Relaxed surfaces of MoWC2 (Imm2)

Miller indices refer to the conventional cell with roughly a = 2.9 Å, b = 5.7 Å, c = 5.0 Å. A slab's termination, or an adsorbate's site, needn't be the most stable one. Unless it was free, the lattice is the bulk crystal's, which may come from another functional.

A (001) slab (6 C, 3 Mo and 3 W atoms), relaxed in RPBE with the first 6 atoms held:
12
Lattice="2.931 0 0 0 5.6911 0 0 0 20.6693" pbc="T T F"
C 0 1.418 6.343
C 0 4.273 6.343
Mo 1.465 2.846 6.932
W 1.465 0 6.952
C 1.465 1.427 8.658
C 1.465 4.264 8.658
Mo 0 0 9.49
W 0 2.846 9.5
C 0 1.421 11.198
C 0 4.27 11.198
W 1.465 0 11.958
Mo 1.465 2.846 11.966

A (001) slab with N added as an adsorbate (12 C, 6 Mo, 1 N and 6 W atoms), relaxed in RPBE with the first 12 atoms held:
25
Lattice="-5.862 0 0 -2.931 -5.6911 0 0 0 20.6693" pbc="T T F"
C -5.862 -4.273 6.343
C -2.931 -4.273 6.343
C -5.862 -1.418 6.343
C -2.931 -1.418 6.343
Mo -4.396 -2.846 6.932
Mo -1.465 -2.846 6.932
W -4.396 0 6.952
W -1.465 0 6.952
C -7.327 -4.264 8.658
C -4.396 -4.264 8.658
C -4.396 -1.427 8.658
C -1.465 -1.427 8.658
W -5.862 -2.851 9.489
W -2.931 -2.84 9.489
Mo -2.931 0 9.502
Mo 0 0 9.494
C -2.931 -4.234 11.144
C -5.862 -1.458 11.143
C -5.862 -4.279 11.247
C -2.931 -1.411 11.25
Mo -4.397 -2.846 11.938
Mo -1.465 -2.846 11.938
W -7.374 -5.691 12.052
W -4.35 -5.691 12.052
N -5.862 -0.008 13.386

A (001) slab with N added as an adsorbate (12 C, 6 Mo, 1 N and 6 W atoms), relaxed in RPBE with the first 12 atoms held:
25
Lattice="-5.862 0 0 -2.931 -5.6911 0 0 0 20.6693" pbc="T T F"
C -5.862 -4.273 6.343
C -2.931 -4.273 6.343
C -5.862 -1.418 6.343
C -2.931 -1.418 6.343
Mo -4.396 -2.846 6.932
Mo -1.465 -2.846 6.932
W -4.396 0 6.952
W -1.465 0 6.952
C -7.327 -4.264 8.658
C -4.396 -4.264 8.658
C -4.396 -1.427 8.658
C -1.465 -1.427 8.658
W -5.861 -2.841 9.5
W -2.932 -2.841 9.5
Mo -2.927 -0.006 9.486
Mo -0.004 -0.006 9.486
C -5.867 -4.266 11.132
C -2.927 -4.265 11.132
C -5.857 -1.445 11.279
C -2.936 -1.445 11.279
W -4.396 -0.003 11.879
Mo -7.327 -2.874 11.972
W -4.397 -5.626 12.083
Mo -4.397 -2.877 12.051
N -4.398 -4.305 13.438
